Relaxed structures from a DFT study of Ni at the coincidence interface of Ru(0001) with β-Si3N4(0001)

They can include metastable forms and reference structures, such as a clean host or a free molecule. Learned potentials proposed many of the starting structures, and made any amorphous part.

A periodic cell (N96NiRu149Si72), relaxed in r2SCAN with the first 67 atoms held:
318
Lattice="13.5215 0 0 -6.7608 11.71 0 0 0 24.551" pbc="T T T"
Ru 2.24 0.791 0.638
Ru 4.955 5.45 0.638
Ru -3.128 5.488 0.618
Ru -0.438 5.472 0.638
Ru 6.314 7.772 0.618
Ru -3.189 10.163 0.618
Ru 4.944 0.763 0.735
Ru -0.457 0.888 0.662
Ru -1.814 3.144 0.735
Ru 6.22 3.066 0.662
Ru 9.002 3.11 0.68
Ru 7.588 5.405 0.707
Ru -1.715 7.775 0.707
Ru 0.995 7.759 0.662
Ru 3.627 7.806 0.735
Ru -0.434 10.147 0.68
Ru -5.877 10.243 0.707
Ru 4.95 10.166 0.68
Ru 7.614 0.785 0.839
Ru 10.392 0.82 0.839
Ru 3.578 3.05 0.823
Ru 0.849 3.183 0.823
Ru 2.329 5.48 0.823
Ru -4.508 7.808 0.788
Ru 2.273 10.108 0.839
N 11.282 1.07 21.818
N 2.063 1.39 21.819
N 6.953 1.432 21.818
N 4.525 4.998 21.819
N 0.169 5.326 21.819
N 8.827 5.316 21.804
N -2.257 8.893 21.804
N 2.044 9.211 21.818
N 6.948 9.215 21.804
Si 9.543 3.704 21.879
Si -1.563 5.524 21.944
Si 5.563 6.399 21.944
Si 5.194 9.401 21.879
Si -1.219 10.318 21.879
Si -4.003 11.5 21.944
N 4.497 0.027 22.009
Si 5.221 1.648 21.953
Si -1.186 2.462 21.953
N -2.228 3.9 22.009
Si 2.723 7.603 21.953
N 4.488 7.787 22.009
N 9.013 0.001 23.216
Si 10.805 0.17 23.215
Si 7.971 1.469 23.215
N 8.974 2.833 23.203
N 2.252 3.904 23.213
Si 8.375 6.158 23.232
N -4.508 7.808 23.184
Si -2.761 8.08 23.232
Si 7.904 9.185 23.232
Si 1.502 10.075 23.215
N -0.181 10.261 23.203
N 4.724 10.329 23.203
Si 1.597 2.174 23.281
Si 4.079 4.202 23.281
Si 1.082 5.337 23.281
N -0.166 2.264 23.372
N 4.882 2.631 23.372
N -2.109 6.414 23.38
N 6.606 6.427 23.38
N 2.041 6.818 23.372
N -4.501 10.583 23.38
Ru 10.34 3.92 2.74
Ru 4.984 8.602 2.737
Ru -1.805 10.9 2.738
Ru 0.914 1.541 2.78
Ru 3.595 1.508 2.809
Ru 6.289 1.571 2.791
Ru 11.733 1.577 2.791
Ru -0.494 3.939 2.809
Ru 2.253 3.904 2.822
Ru 4.967 3.926 2.78
Ru 7.649 3.889 2.762
Ru -1.828 6.235 2.847
Ru 0.877 6.244 2.781
Ru 9.01 6.202 2.757
Ru 3.657 6.265 2.808
Ru -3.118 8.607 2.759
Ru -0.432 8.587 2.765
Ru 2.258 8.566 2.789
Ru 7.624 8.612 2.757
Ru -4.489 10.916 2.846
Ru 6.299 10.947 2.766
Ru 8.993 1.582 2.866
Ru 6.312 6.27 2.854
Ru 0.894 10.902 2.865
Ru 3.633 10.939 2.866
Ru 2.247 0.776 4.913
Ru 4.958 0.772 4.938
Ru 7.644 0.778 4.938
Ru 10.367 0.793 4.939
Ru 13.064 0.78 4.931
Ru 0.883 3.115 4.928
Ru 3.614 3.114 4.93
Ru 6.306 3.119 4.94
Ru 9.011 3.142 4.928
Ru 11.704 3.12 4.94
Ru -0.458 5.468 4.913
Ru 2.249 5.479 4.93
Ru 4.959 5.462 4.915
Ru 7.66 5.455 4.911
Ru 10.351 5.453 4.927
Ru -1.804 7.814 4.907
Ru 0.9 7.805 4.931
Ru 3.606 7.813 4.947
Ru 6.3 7.817 4.924
Ru 9.009 7.805 4.92
Ru -3.147 10.144 4.925
Ru -0.473 10.14 4.927
Ru 2.259 10.135 4.938
Ru 4.97 10.134 4.929
Ru 7.648 10.147 4.909
Ru 9.01 6.256 7.048
Ru 7.664 8.574 7.047
Ru 11.733 1.546 7.097
Ru 0.897 1.565 7.096
Ru 3.605 1.581 7.099
Ru 6.31 1.585 7.098
Ru 9.018 1.565 7.098
Ru -0.44 3.889 7.097
Ru 2.248 3.902 7.05
Ru 4.949 3.902 7.093
Ru 7.67 3.905 7.071
Ru 10.369 3.885 7.082
Ru 0.901 6.242 7.095
Ru 3.584 6.24 7.094
Ru 6.311 6.241 7.095
Ru -1.809 6.253 7.085
Ru -3.176 8.584 7.054
Ru -0.456 8.597 7.068
Ru 2.233 8.578 7.098
Ru 4.945 8.587 7.079
Ru -4.519 10.926 7.087
Ru -1.797 10.943 7.072
Ru 0.895 10.933 7.091
Ru 3.603 10.922 7.097
Ru 6.298 10.923 7.078
Ru 2.249 0.799 9.171
Ru 7.663 0.794 9.217
Ru 10.369 0.766 9.23
Ru 4.958 0.855 9.214
Ru -1.749 3.076 9.216
Ru 9.007 3.119 9.221
Ru -0.443 5.458 9.169
Ru 4.948 5.462 9.168
Ru 7.688 5.476 9.183
Ru 10.336 5.466 9.153
Ru 0.852 7.802 9.248
Ru 3.537 7.766 9.22
Ru 6.327 7.787 9.161
Ru 9.004 7.802 9.237
Ru -1.83 7.865 9.153
Ru -3.158 10.134 9.152
Ru 2.233 10.142 9.221
Ru 4.945 10.141 9.223
Ru 7.613 10.088 9.158
Ru -0.448 10.157 9.213
Ru 13.09 0.739 9.255
Ru 0.894 3.084 9.266
Ru 3.63 3.143 9.263
Ru 6.322 3.171 9.252
Ru 2.216 5.477 9.262
Ru -1.871 6.286 11.117
Ru -4.529 10.855 11.119
Ru 10.502 3.908 11.224
Ni 6.365 6.275 11.158
Ru 4.92 8.427 11.219
Ru -1.883 11.041 11.22
Ru 11.722 1.415 11.293
Ru 9.031 1.526 11.273
Ru 6.424 1.643 11.283
Ru 2.241 3.897 11.26
Ru 4.978 4.006 11.347
Ru 7.664 4.03 11.34
Ru 9.031 6.196 11.311
Ru -3.114 8.644 11.313
Ru -0.553 8.569 11.328
Ru 2.12 8.646 11.29
Ru 7.607 8.581 11.308
Ru 6.381 10.846 11.345
Ru 3.548 10.914 11.276
Ru 0.932 10.983 11.273
Ru 0.979 1.5 11.361
Ru 3.585 1.685 11.386
Ru -0.351 3.894 11.382
Ru 0.831 6.213 11.355
Ru 3.519 6.165 11.372
N 2.114 1.394 13.222
N 4.529 5.04 13.199
N 0.155 5.297 13.221
N 8.662 5.279 13.212
Si 5.648 6.391 13.218
N -2.139 8.769 13.224
N 7.008 9.371 13.223
N 11.323 1.218 13.329
N 6.826 1.378 13.317
Si 5.116 1.547 13.329
Si -1.204 2.616 13.331
Si 9.381 3.719 13.305
Si -1.578 5.592 13.281
Si 2.878 7.554 13.326
N 4.651 7.881 13.343
N 2.184 9.127 13.322
Si 5.3 9.54 13.303
Si -1.141 10.166 13.307
Si -4.042 11.451 13.28
N 11.143 3.98 13.359
N -2.246 11.562 13.357
N 2.268 3.912 14.505
N 9.023 0.004 14.551
Si 10.774 0.259 14.627
Si 7.924 1.39 14.625
Si 1.58 2.302 14.617
Si 4.006 4.124 14.602
Si 1.21 5.306 14.614
Si 8.286 6.207 14.626
N -4.5 7.809 14.569
Si -2.745 7.974 14.637
Si 8 9.248 14.635
Si 1.611 10.07 14.626
N -0.165 2.527 14.725
N 4.681 2.499 14.718
N 8.938 2.831 14.705
N -2.039 6.394 14.745
N 6.562 6.387 14.7
N 2.276 6.706 14.72
N -0.146 10.227 14.706
N 4.751 10.368 14.704
N -4.507 10.652 14.744
N 4.524 0.006 16.107
N 11.277 1.06 16.115
N 2.031 1.437 16.096
N 6.978 1.426 16.111
Si 5.229 1.628 16.139
Si -1.198 2.477 16.142
Si 9.503 3.714 16.113
N 11.269 3.896 16.109
N 4.521 4.945 16.082
N 0.235 5.344 16.093
N 8.784 5.332 16.081
Si -1.528 5.511 16.142
Si 5.546 6.388 16.114
Si 2.752 7.618 16.14
N 4.508 7.819 16.099
N -2.239 8.849 16.088
N 2.048 9.233 16.114
N 6.991 9.248 16.087
Si 5.232 9.439 16.113
Si -1.195 10.277 16.115
Si -3.997 11.535 16.142
N 9.019 0.003 17.529
Si 10.777 0.196 17.537
Si 7.972 1.428 17.537
Si 1.545 2.292 17.537
N 2.26 3.909 17.514
Si 4.018 4.098 17.528
Si 1.217 5.335 17.535
Si 8.3 6.195 17.52
N -4.502 7.81 17.514
Si -2.744 7.996 17.526
Si 7.979 9.239 17.526
Si 1.547 10.094 17.538
N -0.214 2.463 17.582
N 4.747 2.489 17.576
N 9 2.87 17.55
N -2.01 6.383 17.576
N 6.537 6.366 17.558
N 2.246 6.771 17.578
N -0.215 10.264 17.553
N 4.75 10.295 17.551
N -4.515 10.682 17.576
N 4.507 0.006 19.026
N 11.29 1.037 18.981
N 2.021 1.427 18.982
N 6.984 1.454 18.979
Si 5.223 1.624 19.023
Si -1.205 2.478 19.026
Si 9.515 3.718 18.987
N -2.248 3.907 19.027
N 4.525 4.942 18.976
N 8.776 5.328 18.962
N 0.227 5.352 18.98
Si -1.534 5.522 19.021
Si 5.553 6.382 19.01
Si 2.751 7.617 19.025
N 4.51 7.807 19.023
N -2.237 8.844 18.966
N 2.016 9.226 18.981
N 6.988 9.256 18.964
Si 5.224 9.424 18.986
Si -1.21 10.288 18.988
Si -4.009 11.526 19.021
N 9.015 0.002 20.439
Si 10.778 0.182 20.407
Si 7.977 1.439 20.407
Si 1.541 2.288 20.418
N 9.019 2.869 20.418
N 2.255 3.906 20.439
Si 4.014 4.097 20.413
Si 1.21 5.333 20.417
Si 8.297 6.196 20.394
N -4.507 7.808 20.416
Si -2.751 7.994 20.396
Si 7.976 9.236 20.396
Si 1.529 10.095 20.408
N -0.23 10.282 20.419
N 4.735 10.274 20.418
N -0.215 2.464 20.471
N 4.738 2.488 20.468
N -2.028 6.383 20.465
N 6.54 6.375 20.461
N 2.242 6.765 20.469
N -4.511 10.668 20.465

A periodic cell (N96NiRu149Si72), relaxed in r2SCAN with the first 67 atoms held:
318
Lattice="13.5215 0 0 -6.7608 11.71 0 0 0 24.551" pbc="T T T"
Ru 2.24 0.791 0.638
Ru 4.955 5.45 0.638
Ru -3.128 5.488 0.618
Ru -0.438 5.472 0.638
Ru 6.314 7.772 0.618
Ru -3.189 10.163 0.618
Ru 4.944 0.763 0.735
Ru -0.457 0.888 0.662
Ru -1.814 3.144 0.735
Ru 6.22 3.066 0.662
Ru 9.002 3.11 0.68
Ru 7.588 5.405 0.707
Ru -1.715 7.775 0.707
Ru 0.995 7.759 0.662
Ru 3.627 7.806 0.735
Ru -0.434 10.147 0.68
Ru -5.877 10.243 0.707
Ru 4.95 10.166 0.68
Ru 7.614 0.785 0.839
Ru 10.392 0.82 0.839
Ru 3.578 3.05 0.823
Ru 0.849 3.183 0.823
Ru 2.329 5.48 0.823
Ru -4.508 7.808 0.788
Ru 2.273 10.108 0.839
N 11.282 1.07 21.818
N 2.063 1.39 21.819
N 6.953 1.432 21.818
N 4.525 4.998 21.819
N 0.169 5.326 21.819
N 8.827 5.316 21.804
N -2.257 8.893 21.804
N 2.044 9.211 21.818
N 6.948 9.215 21.804
Si 9.543 3.704 21.879
Si -1.563 5.524 21.944
Si 5.563 6.399 21.944
Si 5.194 9.401 21.879
Si -1.219 10.318 21.879
Si -4.003 11.5 21.944
N 4.497 0.027 22.009
Si 5.221 1.648 21.953
Si -1.186 2.462 21.953
N -2.228 3.9 22.009
Si 2.723 7.603 21.953
N 4.488 7.787 22.009
N 9.013 0.001 23.216
Si 10.805 0.17 23.215
Si 7.971 1.469 23.215
N 8.974 2.833 23.203
N 2.252 3.904 23.213
Si 8.375 6.158 23.232
N -4.508 7.808 23.184
Si -2.761 8.08 23.232
Si 7.904 9.185 23.232
Si 1.502 10.075 23.215
N -0.181 10.261 23.203
N 4.724 10.329 23.203
Si 1.597 2.174 23.281
Si 4.079 4.202 23.281
Si 1.082 5.337 23.281
N -0.166 2.264 23.372
N 4.882 2.631 23.372
N -2.109 6.414 23.38
N 6.606 6.427 23.38
N 2.041 6.818 23.372
N -4.501 10.583 23.38
Ru 10.341 3.921 2.738
Ru 4.986 8.603 2.738
Ru -1.803 10.901 2.738
Ru 0.917 1.541 2.776
Ru 3.596 1.508 2.805
Ru 6.291 1.57 2.788
Ru 11.736 1.578 2.789
Ru -0.493 3.942 2.805
Ru 2.254 3.905 2.823
Ru 4.969 3.928 2.777
Ru 7.651 3.891 2.764
Ru -1.824 6.235 2.847
Ru 0.878 6.246 2.777
Ru 9.013 6.203 2.758
Ru 3.66 6.265 2.806
Ru 6.312 6.271 2.845
Ru -3.116 8.608 2.758
Ru -0.43 8.588 2.765
Ru 2.259 8.568 2.787
Ru 7.626 8.613 2.758
Ru -4.486 10.919 2.846
Ru 6.302 10.948 2.765
Ru 8.995 1.583 2.866
Ru 0.896 10.903 2.865
Ru 3.634 10.941 2.864
Ru -0.453 0.784 4.928
Ru 2.25 0.778 4.92
Ru 4.962 0.772 4.936
Ru 7.648 0.779 4.936
Ru 10.37 0.795 4.936
Ru 0.886 3.116 4.923
Ru 3.619 3.116 4.925
Ru 6.31 3.121 4.929
Ru 9.016 3.144 4.924
Ru 11.708 3.123 4.937
Ru -0.452 5.47 4.92
Ru 2.254 5.481 4.925
Ru 4.963 5.465 4.921
Ru 7.666 5.458 4.909
Ru 10.357 5.454 4.924
Ru -4.508 7.808 4.907
Ru -1.799 7.816 4.906
Ru 0.903 7.807 4.928
Ru 3.61 7.817 4.936
Ru 6.304 7.82 4.923
Ru -3.142 10.147 4.923
Ru -0.469 10.142 4.925
Ru 2.262 10.138 4.936
Ru 4.974 10.137 4.925
Ru 7.652 10.15 4.908
Ru 2.256 3.906 7.049
Ru 9.022 6.264 7.049
Ru -3.168 8.586 7.048
Ru 7.676 8.578 7.049
Ru 11.739 1.549 7.1
Ru 0.901 1.565 7.086
Ru 3.616 1.581 7.09
Ru 6.319 1.586 7.099
Ru 9.024 1.566 7.095
Ru -0.439 3.891 7.09
Ru 4.96 3.901 7.085
Ru 7.673 3.902 7.071
Ru 10.378 3.889 7.074
Ru 0.907 6.25 7.085
Ru 3.59 6.247 7.09
Ru 6.322 6.244 7.085
Ru -1.8 6.257 7.084
Ru -0.449 8.598 7.07
Ru 2.235 8.584 7.098
Ru 4.943 8.591 7.075
Ru -4.511 10.927 7.085
Ru -1.792 10.947 7.075
Ru 0.898 10.936 7.091
Ru 3.607 10.926 7.094
Ru 6.305 10.928 7.068
Ru 2.253 0.81 9.162
Ru 7.669 0.797 9.223
Ru 10.378 0.771 9.223
Ru 4.971 0.859 9.213
Ru -1.742 3.078 9.214
Ru 0.926 3.105 9.227
Ru 9.023 3.119 9.218
Ru 3.614 3.154 9.229
Ru 6.327 3.163 9.249
Ru -0.426 5.455 9.163
Ru 2.227 5.457 9.227
Ru 4.938 5.452 9.162
Ru 7.729 5.456 9.159
Ru 10.354 5.469 9.152
Ru -4.506 7.808 9.239
Ru 0.863 7.805 9.249
Ru 3.536 7.78 9.213
Ru 6.321 7.817 9.153
Ru -1.825 7.868 9.157
Ru -3.15 10.136 9.153
Ru 2.24 10.147 9.223
Ru 4.953 10.149 9.217
Ru 7.622 10.099 9.158
Ru -0.449 10.159 9.216
Ru -0.423 0.749 9.251
Ru -1.84 6.282 11.114
Ru 6.367 6.267 11.115
Ru -4.515 10.88 11.113
Ni 2.255 3.905 11.214
Ru 10.533 3.914 11.229
Ru 4.885 8.444 11.23
Ru -1.887 11.066 11.23
Ru 11.729 1.418 11.291
Ru 0.984 1.536 11.349
Ru 9.045 1.509 11.275
Ru 6.434 1.644 11.291
Ru 4.948 3.988 11.349
Ru 7.665 4.01 11.338
Ru 0.842 6.198 11.348
Ru 9.045 6.183 11.308
Ru -0.538 8.543 11.331
Ru -3.108 8.646 11.31
Ru 7.593 8.597 11.31
Ru 2.129 8.656 11.291
Ru 3.55 10.937 11.272
Ru 6.404 10.879 11.334
Ru 0.935 10.981 11.272
Ru 3.561 1.683 11.367
Ru -0.315 3.894 11.368
Ru 3.526 6.146 11.365
N 2.104 1.398 13.223
N 4.502 5.028 13.223
N 0.158 5.288 13.222
N 8.663 5.284 13.223
N -2.15 8.766 13.226
N 7.006 9.374 13.224
N 11.313 1.215 13.321
N 6.815 1.387 13.32
Si 5.102 1.554 13.327
Si -1.206 2.614 13.326
Si 9.378 3.724 13.305
Si -1.573 5.586 13.285
Si 5.624 6.377 13.284
Si 2.866 7.547 13.328
N 2.157 9.115 13.322
Si 5.297 9.535 13.305
Si -1.154 10.164 13.307
Si -4.05 11.46 13.284
N 11.142 3.977 13.357
N 4.633 7.88 13.357
N -2.253 11.567 13.358
N 9.014 0.001 14.548
Si 10.767 0.257 14.626
Si 7.917 1.391 14.626
Si 1.572 2.302 14.622
N 2.254 3.905 14.56
Si 3.984 4.116 14.621
Si 1.206 5.296 14.621
Si 8.277 6.206 14.638
N -4.508 7.807 14.575
Si -2.753 7.97 14.639
Si 7.996 9.247 14.638
Si 1.599 10.066 14.626
N -0.176 2.52 14.724
N 4.668 2.494 14.724
N 8.935 2.831 14.704
N -2.043 6.391 14.744
N 6.555 6.382 14.744
N 2.268 6.701 14.724
N -0.157 10.227 14.704
N 4.744 10.366 14.703
N -4.512 10.651 14.744
N 4.518 0.003 16.111
N 11.268 1.058 16.113
N 2.022 1.43 16.099
N 6.972 1.425 16.113
Si 5.221 1.625 16.142
Si -1.205 2.475 16.141
Si 9.498 3.712 16.115
N 11.264 3.895 16.11
N 4.512 4.941 16.099
N 0.226 5.343 16.099
N 8.781 5.33 16.089
Si -1.534 5.51 16.144
Si 5.537 6.382 16.144
Si 2.744 7.614 16.142
N 4.5 7.817 16.11
N -2.245 8.845 16.09
N 2.041 9.231 16.113
N 6.984 9.248 16.089
Si 5.225 9.437 16.115
Si -1.202 10.275 16.116
Si -4.004 11.533 16.145
N 9.014 0.001 17.529
Si 10.771 0.195 17.537
Si 7.967 1.426 17.538
Si 1.539 2.289 17.539
N 2.253 3.905 17.532
Si 4.009 4.094 17.539
Si 1.211 5.331 17.539
Si 8.296 6.192 17.527
N -4.508 7.808 17.518
Si -2.75 7.994 17.528
Si 7.973 9.237 17.527
Si 1.542 10.092 17.538
N -0.22 2.46 17.581
N 4.741 2.485 17.581
N 8.996 2.868 17.552
N -2.017 6.382 17.578
N 6.533 6.364 17.578
N 2.239 6.769 17.581
N -0.22 10.262 17.553
N 4.745 10.294 17.552
N -4.518 10.678 17.578
N 4.504 0.003 19.029
N 11.286 1.036 18.98
N 2.016 1.423 18.984
N 6.981 1.452 18.98
Si 5.22 1.621 19.026
Si -1.208 2.477 19.026
Si 9.512 3.716 18.988
N -2.252 3.905 19.029
N 4.521 4.941 18.984
N 8.775 5.326 18.967
N 0.222 5.351 18.984
Si -1.538 5.521 19.022
Si 5.548 6.38 19.022
Si 2.747 7.616 19.026
N 4.506 7.805 19.029
N -2.24 8.842 18.967
N 2.013 9.225 18.981
N 6.983 9.255 18.966
Si 5.22 9.422 18.988
Si -1.213 10.286 18.988
Si -4.012 11.523 19.023
N 9.013 0.001 20.439
Si 10.776 0.181 20.407
Si 7.976 1.438 20.407
Si 1.538 2.287 20.418
N 9.018 2.868 20.419
N 2.252 3.905 20.444
Si 4.011 4.095 20.418
Si 1.209 5.332 20.418
Si 8.296 6.195 20.396
N -4.508 7.808 20.417
Si -2.753 7.993 20.396
Si 7.975 9.235 20.396
Si 1.527 10.094 20.407
N -0.232 10.281 20.419
N 4.733 10.274 20.419
N -0.217 2.463 20.471
N 4.736 2.486 20.471
N -2.03 6.382 20.467
N 6.54 6.375 20.467
N 2.239 6.764 20.471
N -4.513 10.666 20.467

A periodic cell (N96NiRu149Si72), relaxed in r2SCAN with the first 67 atoms held:
318
Lattice="13.5215 0 0 -6.7608 11.71 0 0 0 24.551" pbc="T T T"
Ru 2.24 0.791 0.638
Ru 4.955 5.45 0.638
Ru -3.128 5.488 0.618
Ru -0.438 5.472 0.638
Ru 6.314 7.772 0.618
Ru -3.189 10.163 0.618
Ru 4.944 0.763 0.735
Ru -0.457 0.888 0.662
Ru -1.814 3.144 0.735
Ru 6.22 3.066 0.662
Ru 9.002 3.11 0.68
Ru 7.588 5.405 0.707
Ru -1.715 7.775 0.707
Ru 0.995 7.759 0.662
Ru 3.627 7.806 0.735
Ru -0.434 10.147 0.68
Ru -5.877 10.243 0.707
Ru 4.95 10.166 0.68
Ru 7.614 0.785 0.839
Ru 10.392 0.82 0.839
Ru 3.578 3.05 0.823
Ru 0.849 3.183 0.823
Ru 2.329 5.48 0.823
Ru -4.508 7.808 0.788
Ru 2.273 10.108 0.839
N 11.282 1.07 21.818
N 2.063 1.39 21.819
N 6.953 1.432 21.818
N 4.525 4.998 21.819
N 0.169 5.326 21.819
N 8.827 5.316 21.804
N -2.257 8.893 21.804
N 2.044 9.211 21.818
N 6.948 9.215 21.804
Si 9.543 3.704 21.879
Si -1.563 5.524 21.944
Si 5.563 6.399 21.944
Si 5.194 9.401 21.879
Si -1.219 10.318 21.879
Si -4.003 11.5 21.944
N 4.497 0.027 22.009
Si 5.221 1.648 21.953
Si -1.186 2.462 21.953
N -2.228 3.9 22.009
Si 2.723 7.603 21.953
N 4.488 7.787 22.009
N 9.013 0.001 23.216
Si 10.805 0.17 23.215
Si 7.971 1.469 23.215
N 8.974 2.833 23.203
N 2.252 3.904 23.213
Si 8.375 6.158 23.232
N -4.508 7.808 23.184
Si -2.761 8.08 23.232
Si 7.904 9.185 23.232
Si 1.502 10.075 23.215
N -0.181 10.261 23.203
N 4.724 10.329 23.203
Si 1.597 2.174 23.281
Si 4.079 4.202 23.281
Si 1.082 5.337 23.281
N -0.166 2.264 23.372
N 4.882 2.631 23.372
N -2.109 6.414 23.38
N 6.606 6.427 23.38
N 2.041 6.818 23.372
N -4.501 10.583 23.38
Ru 10.341 3.922 2.736
Ru 4.986 8.606 2.74
Ru -1.802 10.903 2.739
Ru 0.917 1.544 2.779
Ru 3.598 1.511 2.809
Ru 6.292 1.572 2.79
Ru 11.736 1.579 2.796
Ru -0.491 3.943 2.806
Ru 2.254 3.906 2.822
Ru 4.97 3.928 2.781
Ru 7.654 3.891 2.766
Ru -1.823 6.238 2.845
Ru 0.88 6.248 2.781
Ru 9.014 6.205 2.759
Ru 3.659 6.267 2.81
Ru 6.315 6.273 2.845
Ru -3.115 8.611 2.759
Ru -0.429 8.59 2.765
Ru 2.26 8.57 2.788
Ru 7.627 8.616 2.759
Ru -4.486 10.92 2.846
Ru 6.302 10.949 2.763
Ru 8.996 1.586 2.865
Ru 0.897 10.905 2.866
Ru 3.636 10.942 2.863
Ru -0.452 0.789 4.93
Ru 2.253 0.783 4.914
Ru 4.965 0.777 4.938
Ru 7.649 0.785 4.938
Ru 10.372 0.799 4.935
Ru 0.89 3.121 4.938
Ru 3.62 3.12 4.931
Ru 6.313 3.124 4.933
Ru 9.018 3.147 4.934
Ru 11.711 3.127 4.936
Ru -0.448 5.474 4.913
Ru 2.255 5.483 4.929
Ru 4.965 5.468 4.914
Ru 7.669 5.462 4.909
Ru 10.358 5.459 4.923
Ru -4.505 7.813 4.908
Ru -1.796 7.821 4.905
Ru 0.906 7.813 4.929
Ru 3.612 7.821 4.938
Ru 6.306 7.824 4.926
Ru -0.468 10.145 4.928
Ru 2.265 10.141 4.938
Ru 4.975 10.141 4.938
Ru -3.14 10.152 4.925
Ru 7.653 10.153 4.91
Ru -3.165 8.592 7.049
Ru 0.905 1.57 7.09
Ru 3.616 1.588 7.099
Ru 6.325 1.589 7.098
Ru 9.026 1.57 7.096
Ru 11.74 1.555 7.106
Ru -0.433 3.902 7.091
Ru 2.259 3.911 7.052
Ru 4.961 3.906 7.093
Ru 7.679 3.906 7.078
Ru 10.379 3.898 7.073
Ru 3.595 6.245 7.096
Ru 6.323 6.248 7.084
Ru -1.796 6.264 7.086
Ru 0.914 6.254 7.094
Ru 9.027 6.269 7.05
Ru -0.444 8.605 7.072
Ru 2.241 8.592 7.095
Ru 4.946 8.6 7.083
Ru 7.678 8.587 7.052
Ru -4.509 10.935 7.089
Ru 0.905 10.943 7.097
Ru 3.61 10.933 7.089
Ru 6.311 10.935 7.07
Ru -1.785 10.953 7.078
Ru 2.254 0.812 9.165
Ru 7.682 0.807 9.23
Ru 10.397 0.783 9.217
Ru 4.975 0.863 9.218
Ru -1.734 3.079 9.204
Ru 9.028 3.116 9.224
Ru -3.161 5.485 9.151
Ru -0.424 5.469 9.164
Ru 4.947 5.456 9.165
Ru 7.735 5.463 9.157
Ru -4.503 7.817 9.238
Ru 3.547 7.782 9.213
Ru 6.327 7.822 9.152
Ru -1.818 7.877 9.155
Ru -3.141 10.142 9.152
Ru 7.623 10.111 9.162
Ru -0.433 10.166 9.218
Ru 2.254 10.16 9.229
Ru 4.951 10.168 9.223
Ru 13.072 0.77 9.266
Ru 0.902 3.097 9.262
Ru 3.643 3.144 9.266
Ru 6.336 3.168 9.255
Ru 2.23 5.489 9.264
Ru 0.874 7.814 9.256
Ru -1.832 6.292 11.119
Ru 6.37 6.27 11.117
Ru -4.504 10.885 11.11
Ru 10.519 3.918 11.201
Ru 4.904 8.473 11.224
Ru -1.861 11.044 11.225
Ni 11.746 1.399 11.333
Ru 9.09 1.526 11.303
Ru 6.466 1.647 11.297
Ru 2.262 3.909 11.259
Ru 7.698 4.014 11.345
Ru 9.065 6.186 11.309
Ru -3.108 8.646 11.31
Ru -0.535 8.573 11.33
Ru 7.598 8.616 11.309
Ru 2.15 8.679 11.29
Ru 3.572 10.949 11.286
Ru 6.391 10.869 11.335
Ru 0.943 10.991 11.277
Ru 0.967 1.512 11.355
Ru 3.548 1.657 11.392
Ru -0.342 3.891 11.371
Ru 4.978 3.995 11.357
Ru 0.822 6.206 11.365
Ru 3.549 6.165 11.38
N 11.234 1.172 13.232
N 2.101 1.375 13.217
N 4.502 5.018 13.225
N 0.146 5.278 13.223
N 8.671 5.26 13.216
N -2.155 8.756 13.228
N 7.004 9.363 13.229
N 6.812 1.371 13.326
Si 5.102 1.538 13.325
Si -1.228 2.548 13.261
Si 9.373 3.686 13.298
N 11.136 3.935 13.337
Si -1.589 5.555 13.282
Si 5.627 6.369 13.283
Si 2.861 7.539 13.33
N 2.156 9.103 13.329
Si 5.295 9.519 13.31
Si -1.157 10.151 13.314
Si -4.045 11.435 13.285
N 4.633 7.867 13.359
N -2.252 11.552 13.362
N 2.241 3.887 14.518
Si 10.75 0.241 14.592
Si 7.91 1.376 14.631
Si 1.551 2.277 14.607
Si 3.98 4.101 14.619
Si 1.196 5.289 14.618
Si 8.278 6.186 14.632
N 9.011 7.79 14.573
Si -2.756 7.953 14.637
Si 7.994 9.229 14.64
Si 1.593 10.052 14.63
N 2.239 11.694 14.552
N -0.205 2.468 14.681
N 4.663 2.481 14.722
N 8.925 2.816 14.709
N -2.054 6.368 14.74
N 6.555 6.365 14.743
N 2.264 6.687 14.725
N -0.162 10.212 14.71
N 4.741 10.356 14.7
N -4.513 10.634 14.746
N 11.254 1.045 16.085
N 2.01 1.421 16.089
N 6.965 1.414 16.117
Si 5.215 1.614 16.142
Si -1.216 2.457 16.116
Si 9.493 3.7 16.114
N 11.258 3.881 16.102
N 4.503 4.93 16.095
N 0.222 5.325 16.096
N 8.779 5.317 16.088
Si -1.541 5.494 16.142
Si 5.533 6.37 16.141
Si 2.741 7.604 16.142
N 4.497 7.806 16.107
N -2.248 8.83 16.088
N 2.037 9.218 16.116
N 6.981 9.236 16.09
Si 5.221 9.428 16.113
Si -1.208 10.263 16.118
Si -4.01 11.523 16.142
N -2.249 11.702 16.112
Si 10.765 0.189 17.522
Si 7.963 1.418 17.539
Si 1.53 2.279 17.53
N 2.248 3.895 17.52
Si 4.005 4.085 17.538
Si 1.207 5.322 17.538
Si 8.293 6.183 17.524
N 9.01 7.799 17.517
Si -2.753 7.984 17.527
Si 7.97 9.229 17.528
Si 1.538 10.084 17.538
N 4.742 10.288 17.548
N 2.248 11.703 17.526
N -0.229 2.449 17.561
N 4.735 2.477 17.581
N 8.992 2.859 17.554
N -2.019 6.372 17.575
N 6.529 6.353 17.575
N 2.235 6.76 17.582
N -0.225 10.254 17.553
N -4.523 10.671 17.578
N 11.283 1.031 18.968
N 2.01 1.418 18.978
N 6.978 1.447 18.982
Si 5.217 1.616 19.027
Si -1.211 2.471 19.014
Si 9.51 3.71 18.987
N 11.268 3.9 19.024
N 4.516 4.936 18.981
N 0.22 5.343 18.983
N 8.773 5.321 18.965
Si -1.54 5.515 19.022
Si 5.545 6.375 19.02
Si 2.744 7.611 19.026
N 4.503 7.801 19.026
N -2.242 8.836 18.965
N 2.01 9.22 18.981
N 6.981 9.25 18.967
Si 5.217 9.419 18.986
Si -1.216 10.28 18.989
Si -4.016 11.519 19.021
N -2.26 11.708 19.029
N 9.013 -0.001 20.438
Si 10.776 0.181 20.403
Si 7.975 1.436 20.408
Si 1.535 2.283 20.415
N 9.017 2.865 20.42
N 2.251 3.901 20.441
Si 4.009 4.093 20.418
Si 1.208 5.329 20.418
Si 8.295 6.192 20.395
N 9.012 7.805 20.416
Si -2.754 7.991 20.397
Si 7.974 9.233 20.396
Si 1.527 10.092 20.407
N -0.233 10.279 20.419
N 4.732 10.273 20.417
N -0.22 2.459 20.463
N 4.734 2.484 20.47
N -2.031 6.38 20.465
N 6.538 6.372 20.465
N 2.238 6.761 20.471
N -4.514 10.665 20.467
